Relaxed structures: amorphous Hf60Al20Zr14Si6 oxynitride with 49% N

A learned potential made each cell by melting and quenching, and DFT then relaxed it at 0 K.

A cell of the glass, with its volume free (Al8Hf24N30O31Si2Zr6), relaxed in r2SCAN+rVV10:
101
Lattice="10.7873 0 0 0 10.7873 0 0 0 10.7873" pbc="T T T"
N 5.56 7.346 0.103
Hf 1.098 2.645 0.349
O 10.118 3.836 0.533
Hf 6.499 5.523 0.531
Al 8.343 3.168 0.605
N 4.843 4.429 0.737
N 8.9 7.121 0.675
N 8.608 10.153 0.762
N 2.21 6.913 0.862
Hf 7.149 8.473 0.923
Zr 6.722 0.729 1.215
Hf 1.758 10.221 1.181
Zr 3.961 7.914 1.414
N 4.745 1.364 1.524
N 0.57 1.164 1.747
Al 9.62 0.449 1.895
N 2.134 3.637 1.935
O 7.84 4.46 1.88
N 8.333 1.899 2.121
Hf 4.23 3.23 2.227
O 6.663 6.764 2.244
Al 9.871 7.569 2.221
N 0.22 9.075 2.218
O 6.209 9.58 2.417
Hf 1.917 5.626 2.486
N 3.314 9.552 2.692
O 10.62 6 2.803
Al 1.379 2.204 3.222
N 3.781 6.683 3.199
Hf 4.414 0.366 3.409
Hf 9.175 4.541 3.363
O 8.81 8.311 3.471
Si 7.866 1.492 3.72
O 10.657 3.178 3.712
Hf 5.686 6.059 3.772
N 5.3 4 3.873
N 9.08 0.275 3.995
N 3.226 2.031 3.963
Hf 7.283 9.413 4.127
Zr 10.71 9.676 4.109
N 6.446 0.691 4.197
O 2.15 4.872 4.431
N 0.964 0.823 4.522
Zr 3.755 8.355 4.606
O 8.16 2.8 4.701
N 5.921 7.934 4.744
N 8.231 5.436 4.971
O 1.731 9.052 4.981
Hf 10.162 1.837 5.3
Hf 3.97 3.374 5.323
N 4.161 10.38 5.418
Al 6.87 3.928 5.642
Si 2.042 5.612 5.865
O 10.257 8.625 5.944
Hf 2.252 0.086 5.972
O 5.782 5.496 5.992
N 2.908 7.067 6.1
O 0.535 6.222 6.216
O 7.664 9.369 6.241
Hf 7.187 7.191 6.337
N 5.506 2.657 6.443
O 10.751 3.405 6.401
Al 1.152 8.042 6.385
Hf 5.83 0.634 6.508
O 10.343 0.448 6.708
Hf 9.511 5.119 6.791
N 2.816 4.472 6.903
Al 9.298 9.768 6.875
O 7.858 3.941 7.175
O 2.019 1.431 7.471
Hf 4.333 6.016 7.472
O 1.603 9.435 7.521
O 7.463 1.254 7.594
O 8.674 6.706 7.578
O 5.776 7.48 7.656
Zr 1.291 3.344 8.014
N 5.251 10.541 8.299
O 10.557 4.696 8.556
N 9.45 10.07 8.641
Hf 0.577 0.159 8.682
Hf 6.719 3.097 8.667
O 5.191 4.751 8.777
O 3.51 7.216 8.821
Zr 7.511 0 9.237
O 0.222 2.06 9.327
Hf 5.21 8.592 9.281
O 4.807 2.366 9.418
O 0.034 7.148 9.499
O 7.498 8.619 9.553
O 2.35 3.791 9.771
Al 4.113 3.904 9.927
Hf 1.928 7.88 9.869
N 7.801 4.539 9.982
Hf 4.291 0.522 10.116
Hf 9.615 5.499 10.173
Hf 9.651 8.762 10.201
N 7.451 1.874 10.301
N 0.743 9.632 10.271
O 2.355 1.049 10.586
N 3.415 9.291 10.556
N 5.974 10.173 10.699

A cell of the glass, with its volume free (Al8Hf24N30O31Si3Zr5), relaxed in r2SCAN+rVV10:
101
Lattice="10.7223 0 0 0 10.7223 0 0 0 10.7223" pbc="T T T"
Zr 9.759 10.561 0.046
N 1.708 3.904 0.054
O 5.793 9.877 0.084
Hf 4.248 7.525 0.184
Al 1.15 7.811 0.226
Hf 2.335 1.723 0.431
N 4.639 5.429 0.399
N 6.398 7.381 0.432
Hf 10.471 4.853 0.478
O 6.704 3.524 0.804
Si 7.01 8.961 0.75
O 4.127 2.664 0.89
O 8.165 1.076 1.139
O 2.437 6.716 1.097
Hf 6.579 5.603 1.602
Hf 3.07 4.712 1.706
O 8.676 5.586 1.736
O 10.289 0.163 1.939
O 2.241 0.323 1.882
O 0.895 8.569 1.863
O 3.924 8.71 2.019
N 7.437 9.438 2.344
Hf 5.774 2.451 2.386
N 0.51 5.13 2.398
O 2.311 3.12 2.793
Al 3.633 10.313 2.756
Al 0.887 10.152 2.853
N 5.137 4.163 3.014
Zr 2.326 7.574 3.129
Zr 8.582 0.422 3.179
N 6.254 6.742 3.167
O 3.277 5.877 3.423
Hf 9.746 6.246 3.374
N 4.518 1.057 3.465
N 7.16 1.914 3.814
Hf 0.563 3.623 3.803
N 9.834 2.172 3.927
O 2.44 9.587 3.965
Hf 6.868 8.452 4.067
O 0.613 7.352 4.297
Hf 3.361 2.522 4.535
N 10.51 10.241 4.452
Hf 5.126 5.697 4.589
O 8.693 7.595 4.708
N 9.6 4.865 4.822
N 1.613 1.561 4.895
Si 10.693 1.129 5.047
Hf 5.891 0.703 5.112
O 5.287 9.451 5.103
O 7.713 10.283 5.118
Zr 8.354 3.014 5.349
O 1.527 4.482 5.367
N 4.151 4.081 5.67
O 6.726 4.609 5.724
O 6.303 7.134 5.674
Hf 10.502 8.573 5.827
N 3.736 6.915 5.933
Hf 2.596 10.466 5.992
Al 2.899 5.263 6.216
N 4.206 1.42 6.322
Hf 8.063 6.251 6.271
N 9.722 1.517 6.442
N 6.939 1.918 6.554
Hf 0.091 5.039 6.789
N 1.447 8.954 6.941
Hf 5.506 3.308 6.986
N 10.014 6.872 7.092
Hf 5.577 8.438 7.096
Hf 8.12 0.256 7.26
N 8.854 4.421 7.296
O 9.409 9.403 7.393
N 1.666 0.893 7.523
O 3.778 9.564 7.506
Hf 2.875 7.544 7.682
N 2.002 5.705 7.802
N 7.444 7.612 7.844
Al 3.288 1.675 7.993
O 6.279 10.223 7.979
O 0.726 3.623 8.139
Zr 10.615 1.86 8.356
N 3.764 3.397 8.516
O 6.633 4.164 8.771
N 4.827 7.374 8.804
Hf 9.358 7.805 8.802
Si 8.312 4.537 8.867
Al 2.153 4.294 8.974
Hf 1.83 10.135 8.965
N 8.834 0.866 9.11
Al 6.583 6.945 9.327
Al 5.283 0.111 9.422
N 3.465 0.632 9.633
O 5.953 1.762 9.563
O 8.189 6.018 9.595
O 0.152 9.028 9.836
O 2.539 8.313 9.859
N 9.229 3.597 9.969
N 0.74 0.891 10.086
Hf 5.038 3.683 10.118
Hf 7.781 2.161 10.323
O 0.01 6.584 10.296
O 8.365 8.983 10.475

A cell of the glass, with its volume free (Al8Hf24N30O31Si2Zr6), relaxed in r2SCAN+rVV10:
101
Lattice="10.7778 0 0 0 10.7778 0 0 0 10.7778" pbc="T T T"
Al 4.298 4.29 0.021
O 5.319 0.647 0.176
Hf 6.491 2.368 0.305
Hf 3.794 7.35 0.305
Al 9.634 5.122 0.497
Al 2.028 2.378 0.596
Zr 0.82 8.254 0.707
O 7.857 0.664 0.859
N 5.013 8.857 0.866
Hf 3.576 10.426 1.139
N 0.392 1.423 1.346
N 10.432 6.525 1.397
O 3.196 1.589 1.731
N 4.914 3.827 1.658
O 9.733 3.806 1.746
O 7.462 6.195 1.679
N 7.46 8.853 1.679
N 10.006 9.436 1.736
O 2.474 7.075 1.831
O 7.329 3.445 1.86
N 1.871 9.585 1.977
N 1.637 3.655 2.214
O 4.967 6.576 2.248
Si 0.178 2.832 2.259
Al 6.31 4.892 2.377
Hf 8.971 7.549 2.4
Hf 5.661 8.529 2.79
Hf 8.224 10.496 2.812
Hf 0.483 10.766 2.846
Zr 1.415 5.648 3.011
O 4.204 9.909 3.031
Al 8.473 3.034 3.144
Hf 3.596 3.097 3.121
O 7.623 1.503 3.62
O 10.264 2.343 3.703
Si 4.58 6.12 3.853
Hf 2.539 8.8 3.865
N 3.257 5.114 3.98
O 0.861 7.55 3.952
N 6.043 5.358 4.198
N 6.847 9.731 4.153
N 9.692 10.079 4.343
O 4.742 1.863 4.371
O 8.584 7.145 4.391
N 4.327 7.694 4.494
N 1.828 10.711 4.502
N 8.488 4.128 4.562
N 0.774 5.041 4.914
O 2.481 2.789 5.027
Hf 6.325 0.842 5.09
Hf 7.58 5.599 5.52
Zr 8.325 8.925 5.501
Hf 10.153 3.673 5.56
Hf 3.153 1.07 5.775
O 4.695 10.509 5.766
Hf 0.476 10 5.95
Hf 0.336 6.801 5.957
O 1.897 8.447 6.064
Hf 2.519 4.548 6.151
Zr 4.825 8.606 6.247
O 6.894 2.017 6.609
O 9.531 5.432 6.71
N 6.627 7.752 6.772
N 9.969 8.384 6.8
O 7.464 10.344 6.767
N 10.227 0.225 7.332
N 9.617 2.782 7.31
O 4.243 1.76 7.447
O 4.286 4.828 7.376
N 1.64 6.233 7.393
N 2.228 10.706 7.447
N 6.947 4.919 7.494
N 1.577 3.44 7.601
O 4.011 7.66 7.817
Hf 8.424 1.218 7.944
Zr 5.736 3.154 7.878
Hf 5.524 6.301 8.147
Al 6.992 9.119 8.138
Hf 0.685 1.63 8.287
Al 9.833 9.416 8.322
Hf 8.742 4.304 8.432
Zr 2.015 8.313 8.418
O 5.514 9.983 8.666
Hf 3.685 0.29 8.843
Hf 1.505 4.943 9.024
N 7.439 2.667 9.213
N 8.295 10.023 9.244
O 6.82 7.8 9.542
N 10.071 1.628 9.676
O 10.467 4.7 9.727
N 0.217 9.154 9.693
O 4.996 3.035 9.804
O 2.316 1.359 9.914
O 2.018 6.844 9.986
N 3.041 9.269 10.062
O 8.181 5.352 10.225
N 5.116 5.905 10.232
O 2.575 3.991 10.507
Hf 9.745 0.044 10.742
Al 6.905 6.454 10.735
Hf 6.622 9.798 10.733

A cell of the glass, with its volume free (Al8Hf24N30O31Si3Zr5), relaxed in r2SCAN+rVV10:
101
Lattice="10.7645 0 0 0 10.7645 0 0 0 10.7645" pbc="T T T"
O 0.785 0.367 0.078
N 0.685 7.885 0.074
N 8.982 6.493 0.255
N 8.795 9.93 0.351
Hf 5.906 3.029 0.522
N 5.558 5.317 0.512
N 2.965 9.601 0.588
Si 7.231 10.575 0.595
N 7.836 4.056 0.714
Zr 2.77 0.849 0.863
Hf 1.971 4.101 0.914
Al 10.152 0.206 1.106
O 7.008 1.36 1.171
O 9.794 1.888 1.446
Zr 9.652 8.217 1.405
Hf 2.231 7.794 1.474
N 4.068 3.478 1.64
N 6.269 9.691 1.684
N 10.689 4.328 1.915
N 2.423 5.693 2.146
O 1.692 2.35 2.183
Hf 8.486 5.421 2.231
Hf 4.629 5.453 2.382
O 10.539 9.907 2.494
Al 10.75 2.637 2.706
N 3.851 0.593 2.78
O 4.523 7.613 2.785
O 0.309 7.447 2.872
N 8.396 7.458 2.855
Zr 6.47 8.127 3.126
Zr 6.497 0.713 3.22
N 6.677 5.28 3.231
O 2.198 8.866 3.269
Hf 0.749 5.605 3.414
Hf 3.704 2.508 3.464
Hf 3.903 9.669 3.835
O 9.52 5.32 4.026
Al 0.593 9.115 3.968
O 4.407 4.534 4.203
N 8.167 0.679 4.291
N 5.609 2.201 4.399
N 5.913 9.844 4.382
O 10.458 2.599 4.468
Hf 6.513 4.095 4.914
Hf 8.684 6.829 5.081
O 6.845 7.707 5.149
N 2.562 2.594 5.157
O 0.707 10.522 5.153
N 1.422 5.139 5.385
O 9.151 8.804 5.404
Al 9.22 1.632 5.451
O 0.747 8.03 5.553
Al 0.914 3.315 5.674
Hf 7.524 9.989 5.715
O 3.482 10.015 5.767
Hf 3.462 4.774 5.972
Al 5.205 1.969 6.201
O 8.108 2.885 6.182
N 7.365 5.503 6.249
O 4.278 6.565 6.184
Hf 2.084 0.865 6.258
Al 0.857 6.553 6.517
O 5.208 3.705 6.558
O 9.176 0.307 6.81
Hf 10.545 9.493 6.82
O 6.453 0.876 6.92
N 9.885 6.166 6.858
Hf 6.016 6.975 7.017
N 0.61 2.189 7.095
Hf 4.824 10.171 7.333
N 3.908 1.314 7.398
N 6.614 8.977 7.44
Si 8.538 5.455 7.495
O 2.786 4.057 7.738
N 1.296 10.334 8.039
Hf 7.748 2.439 8.174
N 1.579 6.853 8.245
O 7.84 6.773 8.381
O 9.754 8.58 8.5
N 8.524 4.337 8.763
O 5.32 6.001 8.763
N 4.03 9.196 8.805
Hf 0.563 1.312 8.931
Hf 3.955 2.647 8.908
Al 1.947 5.118 8.852
Hf 7.803 8.806 9.145
N 6.047 2.993 9.249
Hf 2.12 8.744 9.305
O 9.351 1.887 9.421
Hf 10.46 6.67 9.508
O 6.575 10.396 9.846
O 2.102 2.315 9.944
N 0.559 4.734 9.996
O 3.289 4.731 10.019
Hf 7.235 5.645 10.085
Si 4.442 5.935 10.15
O 6.587 7.746 10.339
O 4.405 1.438 10.573
Hf 9.622 3.556 10.702
N 3.625 7.275 10.696
Zr 4.875 9.033 10.7

A cell of the glass, with its volume free (Al8Hf24N30O31Si2Zr6), relaxed in r2SCAN+rVV10:
101
Lattice="10.8214 0 0 0 10.8214 0 0 0 10.8214" pbc="T T T"
O 6.062 7.766 0.176
O 10.073 1.447 0.366
O 7.601 3.525 0.428
O 9.46 5.776 0.555
O 3.303 9.017 0.563
Hf 2.684 3.232 0.796
Zr 5.07 6.066 0.753
Hf 6.608 9.763 0.9
Hf 9.74 3.711 0.952
N 2.384 1.201 1.139
O 0.96 3.921 1.202
Zr 9.68 8.266 1.216
Al 0.524 0.804 1.444
N 4.453 3.993 1.523
N 1.183 7.612 1.653
O 10.312 10.13 1.756
Hf 6.694 2.534 1.98
O 7.731 8.437 2
N 7.251 0.516 2.08
N 6.577 5.838 2.375
N 4.255 6.811 2.485
Hf 2.921 8.462 2.498
O 5.25 9.374 2.551
N 8.705 2.806 2.673
O 4.873 1.362 2.788
O 10.065 4.9 2.899
Al 3.151 1.073 2.982
Hf 9.052 0.698 3.111
N 0.22 1.526 3.095
O 9.717 7.491 3.067
Hf 4.876 4.79 3.315
Hf 6.173 7.657 3.348
Hf 8.057 4.949 3.417
O 2.417 10.311 3.362
Zr 0.579 6.45 3.516
N 6.46 3.611 3.872
Zr 6.002 0.008 3.974
Hf 10.521 3.223 4.191
O 2.187 7.774 4.307
N 2.7 1.908 4.628
N 7.08 9.172 4.573
N 1.128 4.664 4.749
N 9.846 10.27 4.728
Hf 0.907 0.381 4.801
O 7.75 6.475 4.845
Hf 9.102 8.358 4.809
O 7.706 1.241 4.894
O 3.822 4.726 4.998
O 8.824 3.928 5.168
O 5.097 7.319 5.27
Al 2.488 3.598 5.378
Al 7.094 2.915 5.527
N 10.453 6.912 5.473
N 4.626 10.22 5.481
N 10.654 1.835 5.861
Hf 2.949 8.677 6.021
Al 4.175 6.048 6.118
Hf 3.759 1.063 6.246
Al 0.914 5.855 6.235
Hf 8.904 0.34 6.526
N 5.434 2.35 6.472
Zr 8.678 5.579 6.503
Hf 6.203 8.968 6.498
N 1.859 10.33 6.497
O 8.473 8.836 6.71
N 2.506 6.617 6.851
N 2.242 3.43 7.223
N 7.293 4.204 7.158
O 10.605 4.947 7.334
O 6.907 10.786 7.258
O 4.38 8.589 7.49
O 8.808 2.081 7.639
Si 5.664 3.758 7.56
N 4.777 5.187 7.578
Hf 10.739 2.854 7.731
Al 0.93 10.579 8.175
O 8.763 6.611 8.297
N 3.683 1.082 8.447
N 9.857 10.416 8.383
Si 2.528 2.343 8.504
Hf 2.998 5.349 8.531
O 6.702 8.357 8.479
Hf 5.813 1.002 8.669
Hf 8.735 8.623 8.733
N 1.082 1.533 8.835
N 5.791 3.003 9.09
Hf 7.851 3.159 9.201
N 1.872 9.517 9.353
Hf 10.142 5.763 9.503
O 1.268 6.014 9.495
Zr 4.877 8.364 9.454
N 9.834 3.743 9.582
O 2.904 3.496 9.679
O 7.641 1.19 9.763
Al 9.211 0.408 10.003
N 3.687 6.681 10.049
O 10.335 7.917 10.031
N 5.203 10.382 10.157
Hf 3.107 10.801 10.297
Hf 1.775 7.779 10.46
O 8.414 9.633 10.579

A cell of the glass, with its volume free (Al8Hf24N30O31Si2Zr6), relaxed in r2SCAN+rVV10:
101
Lattice="10.8302 0 0 0 10.8302 0 0 0 10.8302" pbc="T T T"
Hf 1.184 8.06 0.133
Hf 10.339 5.492 0.288
N 1.524 1.948 0.379
Hf 3.477 5.242 0.441
Hf 4.804 10.787 0.428
O 9.436 1.019 0.479
Hf 7.013 4.901 0.541
Hf 5.337 7.635 0.723
O 0.331 9.865 0.679
N 1.368 5.256 1.069
O 3.071 10.292 1.186
O 5.726 1.361 1.346
O 8.836 4.788 1.446
N 7.002 6.826 1.474
N 10.386 7.208 1.51
O 3.687 3.571 1.697
Hf 8.576 8.026 1.85
Hf 1.441 0.304 1.9
O 2.073 7.904 1.928
O 4.257 6.419 1.975
Al 5.286 2.812 2.145
Hf 1.415 3.461 2.073
N 5.238 9.183 2.114
Al 9.428 1.474 2.201
O 10.299 3.041 2.369
N 6.427 4.241 2.37
O 8.076 9.826 2.633
O 7.976 1.955 3.027
Zr 0.821 6.528 3.129
N 10.591 0.471 3.223
O 2.117 1.892 3.236
Hf 3.358 8.733 3.189
Hf 8.419 3.934 3.321
Hf 5.954 6.077 3.503
O 2.149 10.231 3.735
O 5.046 2.354 3.822
N 1.807 4.616 3.787
O 7.587 7.597 3.906
Hf 6.253 9.22 3.963
N 10.102 5.455 4.334
Zr 9.25 10.114 4.281
Zr 3.371 3.305 4.435
N 4.867 7.713 4.522
N 10.183 8.315 4.469
N 2.123 7.476 4.585
O 4.848 10.603 4.603
O 4.516 5.014 4.751
N 7.346 5.258 4.813
Hf 1.114 0.894 4.941
Hf 6.506 1.405 4.945
Al 0.621 4.514 5.244
N 7.995 2.782 5.416
Hf 8.886 6.749 5.391
N 7.473 10.423 5.381
N 0.324 2.76 5.683
Hf 3.574 6.52 5.682
N 2.805 1.945 5.849
Zr 0.902 8.414 5.948
O 9.948 0.475 5.986
Si 7.53 4.243 6.139
Al 9.552 2.272 6.182
Hf 3.982 0.27 6.291
N 1.721 10.268 6.535
N 5.483 1.59 6.689
N 1.817 4.734 6.787
O 9.038 4.723 6.817
Al 1.686 2.868 7.004
O 10.088 7.566 6.998
O 7.61 6.817 7.316
O 2.111 7.34 7.349
O 4.566 6.77 7.485
O 4.744 9.638 7.5
Hf 8.51 0.058 7.613
N 6.571 4.133 7.567
O 9.146 2.142 7.949
O 7.758 9.108 8.157
Al 1.152 10.674 8.275
Hf 6.124 5.943 8.352
N 1.552 1.747 8.539
Hf 1.605 5.702 8.65
Al 6.151 9.775 8.62
Hf 5.838 2.199 8.66
Hf 8.65 4.022 8.691
Hf 9.015 7.581 8.716
Zr 3.5 8.352 8.661
N 6.951 0.572 8.891
N 10.191 10.62 8.879
O 1.959 9.467 9.345
O 2.75 3.987 9.646
N 10.499 3.993 9.585
O 8.211 5.874 9.648
N 0.065 6.867 9.568
N 4.164 1.529 9.758
Zr 10.662 1.969 9.833
Si 2.64 2.276 9.852
O 7.254 3.312 9.995
N 2.838 6.909 10.026
N 5.197 9.025 9.989
N 5.36 5.676 10.304
Al 9.665 10.21 10.607
O 8.708 8.735 10.686
